Relaxed crystal structures

Lu2Cu2Sn (P4/mbm), relaxed in r2SCAN:
{"group": "P4/mbm", "cell": {"a": 7.245, "c": 3.733}, "sites": [["Lu", "4g", 0.1696, 0.6696, 0], ["Cu", "4h", 0.3782, 0.8782, 0.5], ["Sn", "2b", 0, 0, 0.5]]}

Ho2Au2In (P4/mbm), relaxed in r2SCAN:
{"group": "P4/mbm", "cell": {"a": 7.884, "c": 3.678}, "sites": [["Ho", "4g", 0.1688, 0.6688, 0], ["Au", "4h", 0.3711, 0.8711, 0.5], ["In", "2b", 0, 0, 0.5]]}

Ho2Pd2Pb (P4/mbm), relaxed in r2SCAN:
{"group": "P4/mbm", "cell": {"a": 7.81, "c": 3.59}, "sites": [["Ho", "4g", 0.172, 0.672, 0], ["Pd", "4h", 0.3747, 0.8747, 0.5], ["Pb", "2b", 0, 0, 0.5]]}

Lu2Ag2Sn (P4/mbm), relaxed in r2SCAN:
{"group": "P4/mbm", "cell": {"a": 7.687, "c": 3.794}, "sites": [["Lu", "4g", 0.1689, 0.6689, 0], ["Ag", "4h", 0.3728, 0.8728, 0.5], ["Sn", "2b", 0, 0, 0.5]]}
